Relaxed surfaces of KNbS2 (P21/m)

Miller indices refer to the conventional cell with roughly a = 6.2 Å, b = 3.5 Å, c = 7.9 Å, beta = 105.4°. A slab's termination, or an adsorbate's site, needn't be the most stable one. Unless it was free, the lattice is the bulk crystal's, which may come from another functional.

A (10-1) slab (4 K, 4 Nb and 8 S atoms), relaxed in r2SCAN:
16
Lattice="3.544 0 0 0 8.4956 0 0 0 24.3405" pbc="T T F"
K 2.658 2.031 7.49
S 0.886 7.917 7.78
S 0.886 4.54 8.084
Nb 2.658 6.25 8.534
K 0.886 0.792 10.565
Nb 0.886 5.028 10.584
S 2.658 6.778 10.878
S 2.658 3.256 11.035
S 0.886 4.924 13.305
S 0.886 1.402 13.462
Nb 2.658 3.152 13.757
K 2.658 7.389 13.776
Nb 0.886 1.93 15.807
S 2.658 3.64 16.257
S 2.658 0.263 16.56
K 0.886 6.149 16.851
